Relaxed surfaces of Ag2HgSnTe4 (I-42m)

Miller indices refer to the conventional cell with roughly a = 6.6 Å, c = 13.0 Å. A slab's termination, or an adsorbate's site, needn't be the most stable one. Unless it was free, the lattice is the bulk crystal's, which may come from another functional.

A (102) slab (8 Ag, 4 Hg, 4 Sn and 16 Te atoms), relaxed in r2SCAN+rVV10 with the first 16 atoms held:
32
Lattice="6.4325 0 0 0 18.2063 0 0 0 21.3471" pbc="T T F"
Ag 3.216 2.279 9.536
Te 4.852 4.495 9.515
Hg 3.216 6.83 9.536
Ag 3.216 11.382 9.536
Te 4.797 13.637 9.476
Sn 3.216 15.934 9.536
Te 4.797 0.024 9.595
Te 4.852 9.166 9.556
Ag 0 0.006 11.811
Te 1.58 2.261 11.752
Sn 0 4.558 11.811
Ag 0 9.109 11.811
Te 1.636 11.325 11.791
Hg 0 13.661 11.811
Te 1.636 15.997 11.832
Te 1.58 6.854 11.871
Te 1.968 2.398 7.018
Te 1.767 6.878 7.072
Te 1.758 11.453 7.112
Te 1.873 15.993 7.144
Hg 0.566 0.277 7.889
Ag 0.641 4.525 7.939
Sn 0.583 9.176 7.884
Ag 0.562 13.763 7.908
Ag 3.778 6.729 13.44
Ag 3.857 15.967 13.409
Hg 3.782 2.008 13.458
Sn 3.799 11.316 13.463
Te 5.089 4.499 14.203
Te 4.974 9.039 14.235
Te 4.983 13.613 14.275
Te 5.185 18.093 14.329
